Relaxed structures: Cmc21 Zn2PN3(100) on P63mc ZnO(10-10)

2 cells of Zn2PN3(100) on 3 of ZnO(10-10), with [010] along [0001]; the film is strained by −1.5% and −4.3% in the plane and +2.5% along its normal. The learned potential PET-MAD placed the film on the substrate, for up to three pairs of terminations. DFT then relaxed up to 6 Å on each side of the interface, with the rest of the substrate held and the rest of the film rigid, and the same atoms of each slab alone.

The interface (48 N, 48 O, 16 P and 80 Zn atoms), relaxed in r2SCAN+rVV10:
192
Lattice="0 5.2019 0 -9.6961 0 0 0 0 53.76" pbc="T T F"
O -8.083 3.217 7.053
O -4.851 3.217 7.053
O -1.619 3.217 7.053
Zn -8.087 5.027 7.377
Zn -4.855 5.027 7.377
Zn -1.623 5.027 7.377
Zn -6.467 2.608 7.855
Zn -3.235 2.608 7.855
Zn -0.003 2.608 7.855
O -6.471 0.644 7.981
O -3.239 0.644 7.981
O -0.007 0.644 7.981
O -6.465 3.235 9.811
O -3.233 3.235 9.811
O -0.001 3.235 9.811
Zn -6.465 5.194 9.884
Zn -3.233 5.194 9.884
Zn -0.001 5.194 9.884
Zn -8.081 2.624 10.729
Zn -4.849 2.624 10.729
Zn -1.617 2.624 10.729
O -8.081 0.644 10.76
O -4.849 0.644 10.76
O -1.617 0.644 10.76
Zn -8.08 0.002 12.614
Zn -4.848 0.002 12.614
Zn -1.616 0.002 12.614
O -8.08 3.228 12.614
O -4.848 3.228 12.614
O -1.616 3.228 12.614
O -6.464 0.627 13.547
O -3.232 0.627 13.547
O 0 0.627 13.547
Zn -6.464 2.603 13.547
Zn -3.232 2.603 13.547
Zn 0 2.603 13.547
Zn -6.464 0.002 15.413
Zn -3.232 0.002 15.413
Zn 0 0.002 15.413
O -6.464 3.228 15.413
O -3.232 3.228 15.413
O 0 3.228 15.413
O -8.08 0.627 16.346
O -4.848 0.627 16.346
O -1.616 0.627 16.346
Zn -8.08 2.603 16.346
Zn -4.848 2.603 16.346
Zn -1.616 2.603 16.346
Zn -8.08 0.002 18.212
Zn -4.848 0.002 18.212
Zn -1.616 0.002 18.212
O -8.08 3.228 18.212
O -4.848 3.228 18.212
O -1.616 3.228 18.212
O -6.464 0.627 19.145
O -3.232 0.627 19.145
O 0 0.627 19.145
Zn -6.464 2.603 19.145
Zn -3.232 2.603 19.145
Zn 0 2.603 19.145
Zn -6.464 0.002 21.012
Zn -3.232 0.002 21.012
Zn 0 0.002 21.012
O -6.464 3.228 21.012
O -3.232 3.228 21.012
O 0 3.228 21.012
O -8.08 0.627 21.945
O -4.848 0.627 21.945
O -1.616 0.627 21.945
Zn -8.08 2.603 21.945
Zn -4.848 2.603 21.945
Zn -1.616 2.603 21.945
O -8.079 3.213 23.812
O -4.73 3.208 23.832
O -1.733 3.215 23.831
Zn -8.08 5.19 23.787
Zn -4.723 5.185 23.806
Zn -1.74 5.193 23.814
O -0.058 0.621 24.549
O -6.401 0.611 24.556
Zn -6.393 2.56 24.593
Zn -0.073 2.57 24.602
O -3.24 0.593 24.958
Zn -3.227 2.581 24.987
Zn -6.425 5.153 26.398
Zn -0.019 5.172 26.401
O -6.388 3.196 26.477
O -0.071 3.218 26.48
Zn -8.084 2.472 26.923
Zn -3.24 5.193 26.938
O -8.068 0.644 27.017
O -3.23 3.152 26.968
O -1.457 0.601 27.504
O -5.015 0.527 27.595
Zn -5.025 2.466 27.68
Zn -1.454 2.54 27.717
Zn -5.86 5.148 29.302
Zn -1.099 5.161 29.343
N -5.433 3.18 29.533
N -0.676 3.179 29.504
Zn -8.441 3.477 29.61
N -7.78 0.029 29.68
N -3.022 0.069 29.685
Zn -3.511 3.464 29.67
N -0.263 0.973 30.94
P -5.846 2.482 30.942
P -8.247 0.779 30.983
P -3.435 0.78 31.023
N -5.123 0.985 31.004
N -7.538 2.309 30.97
N -2.688 2.294 31.034
P -1.01 2.469 30.952
N -0.558 3.236 32.289
N -5.444 3.25 32.302
N -7.89 0.117 32.41
N -3.02 0.091 32.418
Zn -8.294 3.401 32.59
Zn -3.487 3.4 32.617
Zn -5.92 5.141 32.583
Zn -1.045 5.129 32.571
Zn -5.894 2.546 34.139
Zn -1.038 2.548 34.134
Zn -8.331 0.813 34.19
Zn -3.478 0.808 34.19
N -5.445 0.648 34.388
N -0.6 0.646 34.384
N -7.859 2.706 34.391
N -3.005 2.701 34.395
P -8.274 3.435 35.757
P -3.425 3.435 35.757
N -5.126 3.612 35.758
N -0.278 3.612 35.758
N -7.551 4.942 35.757
N -2.703 4.942 35.757
P -5.849 5.12 35.757
P -1.002 5.12 35.757
N -5.429 0.642 37.122
N -0.581 0.642 37.122
N -7.854 2.71 37.123
N -3.006 2.71 37.123
Zn -8.306 0.813 37.352
Zn -3.458 0.813 37.352
Zn -5.885 2.539 37.352
Zn -1.037 2.539 37.352
Zn -8.309 3.414 38.934
Zn -3.461 3.414 38.934
Zn -5.885 5.14 38.933
Zn -1.037 5.14 38.933
N -7.854 0.108 39.164
N -3.005 0.108 39.164
N -5.431 3.244 39.164
N -0.583 3.244 39.164
P -8.274 0.834 40.528
P -3.425 0.834 40.528
N -5.126 1.011 40.529
N -0.278 1.011 40.529
N -7.551 2.341 40.528
N -2.703 2.341 40.528
P -5.849 2.519 40.528
P -1.002 2.519 40.528
N -7.854 0.109 41.894
N -3.006 0.109 41.894
N -5.429 3.243 41.893
N -0.581 3.243 41.893
Zn -8.311 3.411 42.133
Zn -3.463 3.411 42.133
Zn -5.889 5.142 42.133
Zn -1.04 5.142 42.133
Zn -8.324 0.808 43.684
Zn -3.476 0.808 43.684
Zn -5.901 2.545 43.684
Zn -1.053 2.545 43.684
N -5.442 0.649 43.938
N -0.594 0.649 43.938
N -7.866 2.704 43.939
N -3.018 2.704 43.939
P -8.276 3.424 45.323
P -3.428 3.424 45.323
N -5.126 3.615 45.295
N -0.278 3.615 45.295
N -7.55 4.941 45.295
N -2.702 4.941 45.295
P -5.852 5.132 45.323
P -1.004 5.132 45.323
N -5.463 0.615 46.718
N -0.615 0.615 46.718
Zn -8.421 0.898 46.682
Zn -3.573 0.898 46.682
Zn -6 2.454 46.68
Zn -1.152 2.454 46.68
N -7.889 2.738 46.717
N -3.041 2.738 46.717

The strained slab of Cmc21 Zn2PN3(100) alone (48 N, 16 P and 32 Zn atoms), relaxed in r2SCAN+rVV10:
96
Lattice="0 5.2019 0 -9.6961 0 0 0 0 30.24" pbc="T T F"
N -7.893 0.114 6.541
N -3.045 0.114 6.541
N -5.469 3.193 6.541
N -0.621 3.194 6.541
Zn -8.42 3.468 6.573
Zn -3.572 3.468 6.573
Zn -5.996 5.041 6.573
Zn -1.147 5.041 6.573
P -8.277 0.803 7.935
P -3.429 0.804 7.934
P -5.853 2.504 7.935
P -1.005 2.504 7.935
N -5.123 0.992 7.973
N -0.275 0.992 7.973
N -7.547 2.316 7.973
N -2.699 2.316 7.973
N -7.87 0.083 9.324
N -3.022 0.083 9.324
N -5.446 3.224 9.324
N -0.598 3.224 9.324
Zn -8.329 3.387 9.576
Zn -3.481 3.387 9.576
Zn -5.905 5.122 9.576
Zn -1.057 5.122 9.576
Zn -8.323 0.783 11.13
Zn -3.475 0.783 11.13
Zn -5.898 2.524 11.131
Zn -1.05 2.524 11.131
N -5.441 0.627 11.367
N -0.593 0.627 11.367
N -7.864 2.679 11.367
N -3.016 2.679 11.367
P -8.276 3.412 12.732
P -3.428 3.412 12.732
N -5.128 3.589 12.733
N -0.28 3.589 12.733
N -7.553 4.919 12.732
N -2.705 4.919 12.732
P -5.852 5.097 12.732
P -1.004 5.097 12.732
N -5.431 0.62 14.097
N -0.583 0.62 14.097
N -7.857 2.687 14.098
N -3.009 2.687 14.098
Zn -8.309 0.79 14.328
Zn -3.461 0.79 14.328
Zn -5.888 2.516 14.327
Zn -1.04 2.516 14.327
Zn -8.311 3.391 15.909
Zn -3.463 3.391 15.909
Zn -5.888 5.118 15.908
Zn -1.04 5.118 15.908
N -7.856 0.086 16.139
N -3.008 0.086 16.139
N -5.433 3.221 16.139
N -0.585 3.221 16.139
P -8.276 0.811 17.503
P -3.428 0.811 17.503
N -5.128 0.988 17.504
N -0.28 0.988 17.504
N -7.553 2.318 17.503
N -2.705 2.318 17.503
P -5.852 2.496 17.503
P -1.004 2.496 17.503
N -7.857 0.086 18.869
N -3.009 0.086 18.869
N -5.431 3.22 18.868
N -0.583 3.22 18.868
Zn -8.313 3.388 19.108
Zn -3.465 3.388 19.108
Zn -5.891 5.12 19.108
Zn -1.043 5.12 19.108
Zn -8.326 0.785 20.659
Zn -3.478 0.785 20.659
Zn -5.903 2.522 20.659
Zn -1.055 2.522 20.659
N -5.445 0.626 20.913
N -0.597 0.626 20.913
N -7.869 2.681 20.914
N -3.021 2.681 20.914
P -8.278 3.401 22.298
P -3.43 3.401 22.298
N -5.129 3.592 22.27
N -0.281 3.592 22.27
N -7.553 4.918 22.27
N -2.705 4.918 22.27
P -5.854 5.109 22.298
P -1.006 5.109 22.298
N -5.466 0.592 23.693
N -0.618 0.592 23.693
Zn -8.424 0.875 23.657
Zn -3.576 0.875 23.657
Zn -6.002 2.431 23.655
Zn -1.154 2.431 23.655
N -7.891 2.715 23.692
N -3.043 2.715 23.692
